Relaxed structures from a DFT study of interstitial H near the interface of Al2O3 on GaN(0001)

They can include metastable forms and reference structures, such as a clean host or a free molecule. Learned potentials proposed many of the starting structures, and made any amorphous part.

A periodic cell (Al52Ga75H5N75O79, net moment 1 μB), relaxed in r2SCAN:
286
Lattice="11.4785 0 0 -0.4415 11.47 0 -0.3313 -0.3754 23.6772" pbc="T T T"
N 0.796 10.092 0.032
N 8.748 2.455 0.102
N 2.53 4.007 0.08
N 10.965 4.783 0.121
N 6.979 8.544 0.123
N 6.544 0.174 0.222
N 0.342 1.689 0.183
N 4.749 6.269 0.155
N 1.687 7.064 0.246
N 3.907 9.37 0.187
N 10.039 7.831 0.277
N 9.158 10.89 0.28
Ga 5.161 1.487 0.676
Ga 2.162 2.195 0.71
Ga 7.359 3.733 0.667
Ga 10.485 3.005 0.776
Ga 4.315 4.469 0.753
Ga 1.234 5.244 0.812
Ga 9.592 5.995 0.8
Ga 6.551 6.744 0.764
Ga 3.482 7.576 0.824
Ga 0.357 8.363 0.844
Ga 5.669 9.834 0.83
Ga 2.548 10.636 0.756
Ga 10.972 11.345 0.805
Ga 8.302 0.734 0.858
Ga 8.691 9.093 0.891
N 5.189 1.445 2.657
N 2.115 2.204 2.673
N 10.505 2.974 2.719
N 7.4 3.738 2.654
N 4.311 4.493 2.706
N 1.231 5.267 2.744
N 9.613 6.018 2.739
N 6.536 6.788 2.712
N 2.543 10.625 2.71
N 10.956 11.377 2.74
N 8.29 0.695 2.776
N 3.44 7.566 2.753
N 0.354 8.333 2.766
N 8.725 9.092 2.802
N 5.655 9.854 2.755
Ga 3.436 0.941 3.35
Ga 5.644 3.219 3.333
Ga 6.51 0.188 3.373
Ga 0.357 1.7 3.367
Ga 8.729 2.49 3.373
Ga 2.553 3.978 3.366
Ga 10.945 4.75 3.391
Ga 7.843 5.501 3.363
Ga 4.766 6.274 3.36
Ga 1.676 7.046 3.401
Ga 10.06 7.803 3.397
Ga 6.96 8.568 3.409
Ga 3.872 9.359 3.378
Ga 0.798 10.117 3.41
Ga 9.182 10.888 3.406
N 6.52 0.18 5.318
N 3.427 0.936 5.305
N 0.349 1.693 5.321
N 8.741 2.471 5.325
N 5.647 3.224 5.29
N 2.543 3.983 5.321
N 10.944 4.749 5.34
N 7.85 5.516 5.309
N 4.763 6.29 5.309
N 1.666 7.043 5.344
N 10.064 7.806 5.34
N 6.968 8.586 5.346
N 3.87 9.356 5.325
N 0.786 10.105 5.349
N 9.186 10.881 5.348
Ga 4.318 4.498 5.93
Ga 11.392 -0.084 5.999
Ga 8.289 0.682 5.967
Ga 5.189 1.448 5.953
Ga 2.106 2.201 5.979
Ga 10.509 2.962 5.983
Ga 7.408 3.737 5.956
Ga 1.227 5.26 5.992
Ga 9.612 6.022 5.971
Ga 6.532 6.794 5.955
Ga 3.435 7.567 5.956
Ga 0.347 8.321 5.993
Ga 8.747 9.091 5.98
Ga 5.636 9.869 5.966
Ga 2.547 10.629 5.98
N 8.291 0.669 7.92
N 5.175 1.451 7.9
N 2.097 2.199 7.94
N 10.517 2.951 7.944
N 7.413 3.739 7.906
N 4.314 4.51 7.874
N 9.607 6.021 7.92
N 6.541 6.813 7.898
N 3.426 7.574 7.904
N 0.347 8.313 7.946
N 8.765 9.091 7.929
N 5.632 9.882 7.913
N 2.534 10.628 7.929
N -0.075 -0.096 7.954
N 1.217 5.259 7.963
Ga 8.736 2.451 8.545
Ga 5.635 3.233 8.509
Ga 2.571 3.977 8.544
Ga 4.767 6.3 8.49
Ga 6.978 8.616 8.518
Ga 3.863 9.363 8.544
Ga 6.511 0.204 8.561
Ga 3.424 0.931 8.587
Ga 0.349 1.669 8.631
Ga 10.905 4.747 8.58
Ga 7.842 5.527 8.559
Ga 1.677 7.055 8.578
Ga 10.066 7.788 8.587
Ga 0.791 10.084 8.616
Ga 9.193 10.881 8.581
N 5.631 3.254 10.439
N 4.778 6.322 10.414
N 6.485 0.251 10.513
N 3.399 0.925 10.547
N 8.737 2.452 10.486
N 2.6 3.974 10.509
N 7.812 5.533 10.523
N 10.068 7.754 10.545
N 6.989 8.665 10.452
N 3.852 9.375 10.488
N 9.215 10.888 10.53
N 0.345 1.636 10.633
N 10.874 4.743 10.558
N 1.695 7.029 10.567
N 0.801 10.021 10.584
Ga 1.223 5.215 11.001
Ga 10.473 2.928 11.138
Ga 7.392 3.72 11.052
Ga 4.375 4.559 11.066
Ga 6.508 6.868 11.066
Ga 3.486 7.586 11.089
Ga 8.773 9.111 11.088
Ga 5.633 9.922 11.058
Ga 8.279 0.669 11.18
Ga 5.142 1.524 11.178
Ga 2.122 2.213 11.202
Ga 2.537 10.613 11.21
Ga 9.534 6.019 11.266
Ga 0.339 8.239 11.251
Ga -0.512 11.273 11.296
H 8.312 0.62 12.716
O 1.101 5.029 12.839
O 6.573 7.38 12.837
O 7.317 3.376 12.884
O 4.774 4.787 12.913
O 3.871 7.504 12.897
O 9.067 8.969 12.926
O 5.342 9.989 12.88
O 4.779 1.952 12.958
O 1.834 2.455 13.048
O 10.394 3.005 13.088
O 9.02 6.134 13.133
O -0.252 10.71 13.099
O 2.558 10.842 13.104
O 0.217 7.864 13.174
Al 5.603 3.326 13.739
Al 8.131 7.676 13.651
Al 0.513 3.584 13.78
Al 5.287 8.373 13.799
Al 8.732 2.905 13.882
Al 4.016 6.059 13.921
Al 0.834 6.383 13.928
Al 4.174 10.882 13.929
Al 10.566 9.21 14.056
Al 1.13 11.152 14.302
Al 2.849 2.418 14.52
O 8.643 1.339 14.76
O -0.303 5.255 14.827
O 2.415 6.202 14.768
Al 9.333 5.734 14.892
O 6.958 8.614 14.857
O 5.519 0.469 15.009
O 4.111 3.628 14.996
O 4.247 9.413 14.972
O 5.071 6.846 15.071
O 9.633 7.618 15.105
O 0.404 0.802 15.152
O 3.022 0.77 15.239
O 6.633 2.989 15.237
O 8.975 4.016 15.194
O 0.705 9.648 15.249
O 9.437 10.239 15.226
Al 10.136 0.498 15.356
O 1.35 3.165 15.364
Al 7.007 1.183 15.582
O 7.531 5.942 15.671
Al 7.943 9.644 15.938
Al 6.488 7.313 16.121
Al 7.46 4.221 16.294
Al 4.48 0.846 16.491
Al 2.418 6.485 16.514
Al 0.619 1.967 16.616
Al -0.165 5.048 16.62
O 7.235 11.095 16.553
Al 4.356 3.973 16.724
Al 4.059 9.158 16.659
O 10.325 1.403 16.849
O 0.758 6.45 16.949
O 2.574 8.214 16.853
Al 0.973 9.11 16.893
O 9.735 5.832 16.991
Al 9.593 7.609 16.985
O 7.959 8.284 17.095
O 6.133 1.448 17.203
O 3.813 2.382 17.275
O 5.931 4.532 17.387
O 3.253 5.228 17.423
O 5.325 8.062 17.354
O -0.061 3.53 17.499
O 10.77 8.847 17.455
O 3.964 10.756 17.454
O 8.498 3.813 17.788
Al 9.578 2.457 18.013
Al 7.138 0.382 18.067
O 1.5 1.402 18.109
O 1.548 9.864 18.477
Al 9.081 5.333 18.69
O 8.491 1.188 18.752
Al 3.293 2.33 18.956
O 9.627 7.192 19.094
Al 5.061 7.686 19.062
Al 10.272 9.308 19.117
Al 1.528 -0.007 19.201
Al 5.885 4.639 19.209
O 5.895 10.808 19.244
O 2.127 3.685 19.32
O 8.679 10.114 19.349
Al 4.075 10.665 19.346
O -0.632 11.019 19.299
Al 0.314 3.454 19.378
O 10.724 4.951 19.448
Al 2.928 5.322 19.366
O 4.655 6.022 19.436
O 3.743 8.823 19.419
O 10.562 2.19 19.505
O 1.684 6.648 19.471
O 3.387 0.615 19.588
Al 1.936 8.45 19.645
Al 9.86 0.503 19.665
O 4.797 3.276 19.669
O 7.547 5.214 19.742
Al -0.186 6.655 19.805
O 6.505 8.101 19.947
Al 7.104 9.714 19.852
O 0.103 8.488 20.068
H 8.101 7.024 20.562
O 1.574 -0.255 21.131
O 6.766 2.184 21.322
O 0.548 3.605 21.303
O 3.037 5.131 21.293
O 3.974 10.635 21.316
O 9.321 0.622 21.398
O 3.402 2.29 21.546
O 5.784 4.78 21.518
O 2.027 8.674 21.461
Al 5.221 2.942 21.558
O 9.003 3.829 21.57
O 10.812 6.306 21.558
O 8.077 6.976 21.554
O 7.232 9.784 21.624
Al 3.16 0.47 21.682
Al 7.579 4.975 21.676
O 4.803 7.664 21.73
O 10.038 9.289 21.727
Al 0.488 9.629 21.774
Al 8.374 2.116 21.899
Al 2.235 3.642 21.88
Al 10.636 4.504 21.925
Al 6.553 8.149 21.916
Al 4.458 5.906 21.976
Al 3.64 9.029 22.018
Al 8.765 10.489 22.148
Al 9.752 7.566 22.159
H -0.005 1.294 22.839
H 6.244 -0.229 22.878
H 1.355 6.712 22.903
N 3.095 0.513 23.645
N 5.264 2.868 23.63
N 7.547 5.139 23.653

A periodic cell (Al52Ga75H5N75O79, charge +1), relaxed in r2SCAN:
286
Lattice="11.4785 0 0 -0.4415 11.47 0 -0.3313 -0.3754 23.6772" pbc="T T T"
N 0.793 10.089 0.037
N 8.746 2.454 0.109
N 2.528 4.006 0.084
N 10.962 4.78 0.125
N 6.977 8.543 0.128
N 6.541 0.172 0.228
N 0.339 1.686 0.189
N 4.746 6.268 0.163
N 3.905 9.368 0.191
N 1.684 7.063 0.253
N 10.035 7.829 0.284
N 9.155 10.889 0.282
Ga 5.157 1.484 0.678
Ga 2.16 2.195 0.71
Ga 7.357 3.731 0.669
Ga 10.483 3.003 0.777
Ga 4.312 4.467 0.754
Ga 1.231 5.242 0.811
Ga 9.59 5.993 0.802
Ga 6.548 6.742 0.766
Ga 3.48 7.575 0.826
Ga 0.353 8.36 0.846
Ga 5.666 9.832 0.831
Ga 2.545 10.633 0.755
Ga 10.969 11.341 0.804
Ga 8.3 0.733 0.859
Ga 8.689 9.092 0.892
N 5.187 1.443 2.661
N 2.113 2.203 2.674
N 10.504 2.972 2.721
N 7.399 3.735 2.657
N 4.309 4.491 2.71
N 1.229 5.265 2.746
N 9.612 6.015 2.741
N 6.535 6.786 2.715
N 2.541 10.623 2.711
N 10.954 11.375 2.74
N 8.289 0.693 2.777
N 3.438 7.564 2.756
N 0.353 8.331 2.768
N 8.723 9.091 2.803
N 5.653 9.852 2.756
Ga 3.433 0.939 3.349
Ga 5.643 3.217 3.332
Ga 6.509 0.186 3.372
Ga 0.356 1.698 3.366
Ga 8.728 2.487 3.372
Ga 2.551 3.976 3.366
Ga 10.944 4.749 3.391
Ga 7.842 5.5 3.363
Ga 4.764 6.273 3.359
Ga 1.674 7.044 3.401
Ga 10.058 7.802 3.395
Ga 6.958 8.566 3.409
Ga 3.87 9.358 3.377
Ga 0.796 10.115 3.409
Ga 9.181 10.886 3.405
N 6.518 0.18 5.315
N 3.425 0.935 5.303
N 0.348 1.692 5.319
N 8.739 2.47 5.322
N 5.646 3.223 5.288
N 2.541 3.982 5.319
N 10.942 4.748 5.339
N 7.849 5.515 5.308
N 4.761 6.289 5.307
N 1.664 7.041 5.342
N 10.062 7.805 5.338
N 6.967 8.585 5.344
N 3.868 9.356 5.322
N 0.784 10.104 5.347
N 9.185 10.88 5.346
Ga 4.317 4.498 5.927
Ga 11.391 -0.085 5.997
Ga 8.288 0.681 5.964
Ga 5.187 1.447 5.951
Ga 2.105 2.2 5.978
Ga 10.508 2.961 5.981
Ga 7.406 3.736 5.954
Ga 1.225 5.259 5.99
Ga 9.611 6.022 5.969
Ga 6.53 6.793 5.953
Ga 3.433 7.566 5.954
Ga 0.345 8.32 5.992
Ga 8.746 9.09 5.977
Ga 5.634 9.868 5.963
Ga 2.546 10.629 5.978
N -0.075 -0.097 7.95
N 8.292 0.669 7.914
N 5.174 1.449 7.895
N 2.096 2.198 7.936
N 10.517 2.949 7.94
N 7.413 3.737 7.9
N 4.313 4.509 7.869
N 9.606 6.019 7.916
N 6.54 6.812 7.893
N 3.425 7.573 7.9
N 0.346 8.312 7.942
N 8.764 9.09 7.923
N 5.631 9.88 7.907
N 2.533 10.628 7.924
N 1.216 5.258 7.959
Ga 8.736 2.45 8.543
Ga 5.634 3.232 8.506
Ga 2.571 3.976 8.542
Ga 4.767 6.299 8.488
Ga 6.977 8.615 8.515
Ga 3.862 9.362 8.541
Ga 6.511 0.203 8.556
Ga 3.423 0.93 8.585
Ga 0.349 1.668 8.63
Ga 10.904 4.746 8.577
Ga 7.84 5.526 8.555
Ga 1.676 7.054 8.575
Ga 10.065 7.787 8.584
Ga 0.79 10.083 8.615
Ga 9.193 10.88 8.578
N 5.63 3.254 10.432
N 4.777 6.321 10.409
N 6.988 8.665 10.446
N 6.486 0.251 10.504
N 3.398 0.925 10.541
N 8.737 2.453 10.48
N 2.598 3.975 10.504
N 7.81 5.532 10.516
N 10.068 7.755 10.538
N 3.851 9.376 10.482
N 9.216 10.889 10.525
N 0.344 1.637 10.628
N 10.874 4.743 10.551
N 1.695 7.029 10.56
N 0.8 10.021 10.58
Ga 1.222 5.215 11.001
Ga 10.472 2.928 11.139
Ga 7.391 3.719 11.05
Ga 4.375 4.558 11.064
Ga 6.507 6.868 11.064
Ga 3.487 7.587 11.085
Ga 8.772 9.112 11.085
Ga 5.632 9.923 11.055
Ga 8.278 0.67 11.178
Ga 5.145 1.521 11.17
Ga 2.123 2.213 11.202
Ga 0.338 8.238 11.248
Ga 2.537 10.613 11.209
Ga 9.533 6.02 11.258
Ga -0.512 11.273 11.296
H 8.314 0.618 12.712
O 1.093 5.032 12.835
O 6.573 7.384 12.832
O 4.792 1.938 12.948
O 7.319 3.377 12.879
O 4.771 4.781 12.909
O 3.875 7.508 12.89
O 9.07 8.973 12.92
O 5.339 9.997 12.873
O 1.835 2.458 13.044
O 10.392 3.009 13.082
O 9.02 6.136 13.118
O -0.251 10.715 13.098
O 2.556 10.84 13.099
O 0.219 7.863 13.163
Al 8.131 7.681 13.646
Al 5.603 3.318 13.737
Al 0.51 3.587 13.78
Al 5.286 8.383 13.796
Al 8.729 2.905 13.885
Al 4.024 6.062 13.912
Al 0.837 6.386 13.93
Al 4.173 10.897 13.927
Al 10.568 9.214 14.053
Al 1.131 11.145 14.31
Al 2.841 2.413 14.524
O 8.646 1.337 14.757
O -0.303 5.258 14.828
O 2.423 6.198 14.756
Al 9.335 5.731 14.873
O 6.958 8.619 14.851
O 5.525 0.474 15.011
O 4.115 3.613 14.993
O 4.25 9.423 14.968
O 5.074 6.85 15.067
O 9.633 7.615 15.088
O 0.409 0.793 15.169
O 3.028 0.761 15.23
O 6.643 2.993 15.231
O 8.98 4.02 15.194
O 0.697 9.632 15.247
O 9.436 10.24 15.228
Al 10.139 0.501 15.365
O 1.348 3.161 15.36
Al 7.011 1.187 15.585
O 7.54 5.949 15.666
Al 7.936 9.655 15.935
Al 6.489 7.317 16.116
Al 7.463 4.228 16.293
Al 4.485 0.848 16.491
Al 2.431 6.49 16.501
Al 0.617 1.979 16.624
Al -0.162 5.072 16.626
O 7.235 11.103 16.559
Al 4.351 3.97 16.72
Al 4.066 9.166 16.654
O 10.321 1.43 16.846
O 2.59 8.216 16.85
O 0.761 6.489 16.91
Al 0.97 9.077 16.892
O 9.742 5.852 17.017
Al 9.588 7.62 16.951
O 7.96 8.291 17.089
O 6.133 1.458 17.204
O 3.807 2.38 17.273
O 5.927 4.535 17.38
O 3.244 5.224 17.42
O 5.33 8.066 17.353
O -0.039 3.556 17.506
O 10.763 8.834 17.465
O 3.966 10.76 17.457
O 8.498 3.827 17.791
Al 9.562 2.462 18.022
Al 7.131 0.387 18.072
O 1.499 1.408 18.12
O 1.543 9.852 18.475
Al 9.078 5.346 18.706
O 8.486 1.189 18.759
Al 3.279 2.324 18.951
Al 5.06 7.686 19.06
Al 10.259 9.294 19.125
Al 1.522 -0.017 19.198
Al 5.879 4.636 19.2
O 9.613 7.199 19.153
O 2.127 3.685 19.337
Al 4.072 10.664 19.348
O 5.89 10.813 19.251
O -0.638 11.011 19.297
Al 0.312 3.457 19.38
Al 2.923 5.323 19.366
O 4.651 6.021 19.436
O 3.743 8.822 19.43
O 8.674 10.115 19.367
O 10.559 2.192 19.504
O 10.717 4.953 19.474
O 1.673 6.647 19.468
O 3.381 0.611 19.596
Al 1.935 8.449 19.649
Al 9.86 0.501 19.667
O 4.795 3.274 19.67
O 7.537 5.21 19.751
Al -0.193 6.658 19.83
Al 7.096 9.717 19.859
O 6.499 8.102 19.954
O 0.102 8.494 20.085
H 8.117 7.026 20.571
O 1.569 -0.261 21.136
O 6.762 2.183 21.335
O 0.544 3.596 21.314
O 3.03 5.138 21.3
O 3.972 10.635 21.326
O 9.323 0.624 21.405
O 5.776 4.778 21.535
O 2.026 8.666 21.469
O 3.404 2.289 21.557
Al 5.216 2.942 21.553
O 8.997 3.83 21.58
O 10.82 6.307 21.584
O 8.072 6.972 21.564
O 7.224 9.785 21.633
Al 3.157 0.468 21.679
Al 7.57 4.973 21.676
O 4.803 7.661 21.742
O 10.033 9.286 21.741
Al 0.485 9.622 21.771
Al 8.372 2.115 21.903
Al 2.234 3.641 21.876
Al 10.634 4.502 21.924
Al 6.551 8.147 21.916
Al 4.453 5.905 21.981
Al 3.639 9.026 22.018
Al 8.76 10.488 22.147
Al 9.746 7.563 22.164
H -0.008 1.293 22.844
H 6.241 -0.232 22.884
H 1.352 6.711 22.91
N 5.262 2.866 23.643
N 3.091 0.512 23.651
N 7.543 5.138 23.662

A periodic cell (Al52Ga75H5N75O79, charge -1), relaxed in r2SCAN:
286
Lattice="11.4785 0 0 -0.4415 11.47 0 -0.3313 -0.3754 23.6772" pbc="T T T"
N 5.595 3.274 0.003
N 8.745 2.482 0.12
N 2.538 4.027 0.097
N 10.961 4.809 0.082
N 7.868 5.521 0.051
N 6.967 8.589 0.128
N 0.825 10.132 0.088
N 6.545 0.199 0.232
N 0.345 1.712 0.196
N 4.75 6.291 0.175
N 1.685 7.087 0.249
N 3.904 9.385 0.18
N 10.052 7.865 0.261
N 9.153 10.927 0.316
Ga 5.169 1.512 0.678
Ga 2.168 2.213 0.705
Ga 7.366 3.765 0.68
Ga 10.482 3.043 0.752
Ga 4.318 4.5 0.766
Ga 1.218 5.266 0.783
Ga 9.594 6.036 0.769
Ga 6.564 6.783 0.756
Ga 3.482 7.599 0.815
Ga 0.342 8.388 0.825
Ga 5.671 9.851 0.807
Ga 2.569 10.659 0.758
Ga 10.974 11.364 0.813
Ga 8.299 0.764 0.863
Ga 8.69 9.105 0.87
N 5.192 1.465 2.673
N 2.119 2.222 2.68
N 10.509 2.996 2.716
N 7.402 3.751 2.684
N 4.312 4.514 2.728
N 1.23 5.285 2.735
N 9.622 6.039 2.737
N 6.535 6.812 2.726
N 2.555 10.647 2.724
N 8.289 0.716 2.792
N 3.441 7.585 2.757
N 0.358 8.352 2.767
N 8.728 9.11 2.802
N 5.654 9.877 2.755
N 10.959 11.399 2.755
Ga 5.648 3.237 3.337
Ga 7.85 5.525 3.348
Ga 6.511 0.204 3.37
Ga 3.44 0.959 3.35
Ga 0.358 1.723 3.36
Ga 8.735 2.509 3.371
Ga 2.55 3.999 3.358
Ga 10.945 4.773 3.379
Ga 4.77 6.298 3.356
Ga 1.676 7.064 3.388
Ga 10.063 7.822 3.382
Ga 6.962 8.591 3.398
Ga 3.879 9.377 3.373
Ga 0.804 10.132 3.4
Ga 9.182 10.903 3.395
N 6.521 0.194 5.322
N 3.429 0.951 5.311
N 0.351 1.708 5.321
N 8.746 2.485 5.331
N 5.648 3.237 5.3
N 2.543 3.998 5.321
N 10.946 4.763 5.338
N 7.853 5.532 5.308
N 4.764 6.305 5.313
N 1.669 7.055 5.34
N 10.066 7.821 5.337
N 6.97 8.602 5.345
N 3.873 9.369 5.327
N 0.79 10.119 5.347
N 9.188 10.894 5.347
Ga 4.319 4.513 5.926
Ga -0.084 -0.071 5.991
Ga 8.293 0.694 5.962
Ga 5.191 1.46 5.955
Ga 2.108 2.214 5.976
Ga 10.514 2.977 5.981
Ga 7.411 3.753 5.951
Ga 1.228 5.273 5.987
Ga 9.614 6.037 5.963
Ga 6.536 6.809 5.95
Ga 3.437 7.579 5.953
Ga 0.348 8.333 5.984
Ga 8.749 9.104 5.973
Ga 5.639 9.881 5.963
Ga 2.55 10.641 5.977
N -0.071 -0.089 7.948
N 8.296 0.676 7.916
N 5.178 1.456 7.902
N 2.1 2.205 7.936
N 10.522 2.958 7.943
N 7.415 3.748 7.902
N 4.316 4.518 7.871
N 9.608 6.028 7.915
N 6.544 6.821 7.897
N 3.431 7.581 7.903
N 0.349 8.32 7.938
N 8.766 9.097 7.924
N 5.635 9.888 7.909
N 2.537 10.635 7.926
N 1.221 5.266 7.959
Ga 8.738 2.46 8.542
Ga 5.637 3.241 8.509
Ga 2.576 3.982 8.544
Ga 4.771 6.305 8.495
Ga 6.979 8.623 8.522
Ga 3.867 9.371 8.547
Ga 6.516 0.207 8.561
Ga 3.425 0.936 8.591
Ga 0.354 1.674 8.632
Ga 10.906 4.756 8.579
Ga 7.844 5.534 8.563
Ga 1.68 7.064 8.574
Ga 10.068 7.794 8.585
Ga 0.794 10.089 8.615
Ga 9.198 10.885 8.579
N 5.63 3.254 10.434
N 4.782 6.319 10.418
N 6.494 0.248 10.507
N 3.4 0.926 10.544
N 8.738 2.459 10.478
N 2.605 3.971 10.502
N 7.812 5.534 10.524
N 10.07 7.755 10.536
N 6.986 8.669 10.453
N 3.855 9.379 10.487
N 9.22 10.887 10.524
N 0.351 1.636 10.627
N 10.878 4.749 10.551
N 1.699 7.034 10.554
N 0.804 10.021 10.576
Ga 1.231 5.218 10.991
Ga 10.479 2.93 11.133
Ga 7.386 3.72 11.064
Ga 4.378 4.556 11.082
Ga 6.511 6.873 11.082
Ga 3.49 7.589 11.09
Ga 8.771 9.11 11.096
Ga 5.632 9.926 11.082
Ga 8.286 0.673 11.176
Ga 5.152 1.516 11.173
Ga 2.127 2.213 11.22
Ga 2.537 10.614 11.223
Ga 9.534 6.024 11.28
Ga 0.339 8.24 11.253
Ga -0.509 11.27 11.306
H 8.337 0.629 12.709
O 1.144 5.025 12.817
O 6.576 7.393 12.843
O 4.805 1.893 12.948
O 7.294 3.341 12.882
O 4.76 4.757 12.931
O 3.875 7.504 12.89
O 9.063 8.953 12.917
O 5.32 10.008 12.895
O 1.831 2.45 13.061
O 10.395 2.995 13.058
O 9.028 6.125 13.125
O -0.249 10.696 13.092
O 2.541 10.834 13.102
O 0.228 7.847 13.154
Al 8.137 7.665 13.684
Al 5.583 3.27 13.77
Al 0.5 3.6 13.783
Al 5.285 8.391 13.827
Al 8.726 2.866 13.855
Al 4.021 6.063 13.92
Al 0.851 6.372 13.917
Al 4.145 10.915 13.966
Al 10.555 9.191 14.078
Al 1.109 11.139 14.329
Al 2.799 2.383 14.575
O 8.628 1.325 14.746
O -0.275 5.195 14.76
O 2.423 6.201 14.765
Al 9.339 5.714 14.911
O 6.956 8.615 14.873
O 4.082 3.574 15.007
O 4.225 9.42 14.984
O 5.508 0.475 15.054
O 8.941 3.996 15.132
O 5.064 6.861 15.065
O 9.634 7.628 15.081
O 3.006 0.727 15.239
O 0.36 0.777 15.181
O 9.439 10.223 15.204
O 6.599 2.952 15.273
O 0.679 9.623 15.25
Al 10.083 0.479 15.4
O 1.312 3.138 15.379
O 7.499 5.938 15.615
Al 7.015 1.144 15.658
Al 7.98 9.609 15.967
Al 6.482 7.308 16.14
Al 7.446 4.225 16.26
Al 2.405 6.497 16.518
O 7.306 11.101 16.511
Al 4.536 0.813 16.581
Al -0.142 5.008 16.564
Al 0.573 1.93 16.651
Al 4.335 3.952 16.732
Al 4.028 9.151 16.676
O 9.746 5.759 16.801
O 10.266 1.403 16.884
O 0.732 6.443 16.894
O 2.528 8.225 16.866
Al 0.913 9.13 16.925
Al 9.627 7.536 17.031
O 7.962 8.224 17.101
O 6.184 1.31 17.298
O 3.836 2.355 17.326
O 5.91 4.537 17.363
O 3.225 5.215 17.411
O 5.287 8.041 17.356
O -0.056 3.529 17.508
O 10.693 8.907 17.463
O 3.927 10.724 17.49
O 8.497 3.863 17.725
Al 9.564 2.521 18.033
O 1.429 1.336 18.114
Al 7.326 0.261 18.161
O 1.485 9.874 18.498
Al 9.069 5.296 18.692
O 9.733 6.977 18.841
O 8.394 1.461 18.859
O 8.474 10.555 18.869
Al 3.412 2.337 19.049
Al 5.037 7.699 19.085
Al 10.122 9.366 19.139
Al 1.459 -0.021 19.249
Al 5.907 4.658 19.186
O 5.943 10.663 19.248
O 2.172 3.657 19.339
Al 0.354 3.423 19.39
Al 2.922 5.328 19.374
O 4.64 6.013 19.427
Al 4.148 10.646 19.381
O 10.595 2.191 19.499
O 10.708 4.861 19.538
O 1.658 6.632 19.459
O 3.691 8.809 19.459
O 10.763 11.008 19.476
O 3.422 0.614 19.623
Al 9.778 0.588 19.645
O 4.861 3.289 19.701
O 7.541 5.181 19.718
Al 1.865 8.453 19.658
Al -0.22 6.637 19.776
Al 7.335 9.562 19.75
O 6.481 8.063 19.939
O 0.023 8.463 20.03
H 8.889 8.667 20.017
O 1.592 -0.234 21.166
O 0.567 3.592 21.328
O 3.045 5.146 21.31
O 3.986 10.628 21.348
O 9.305 0.655 21.413
O 6.699 2.059 21.417
O 10.76 6.339 21.532
O 1.983 8.68 21.477
O 3.428 2.313 21.555
Al 5.253 2.971 21.593
O 8.946 3.855 21.589
O 5.809 4.793 21.569
O 7.344 9.754 21.564
Al 3.194 0.477 21.666
Al 7.608 5.151 21.654
O 8.021 6.928 21.742
O 4.816 7.66 21.747
Al 10.609 4.527 21.834
Al 6.641 8.104 21.842
Al 0.467 9.662 21.815
Al 8.331 2.14 21.898
Al 2.248 3.655 21.89
O 10.118 9.364 21.879
Al 4.478 5.916 21.985
Al 3.637 9.009 21.99
Al 9.634 7.595 22.086
Al 8.79 10.525 22.175
H 6.251 -0.189 22.887
H -0.002 1.313 22.851
H 1.345 6.744 22.905
N 3.109 0.541 23.657
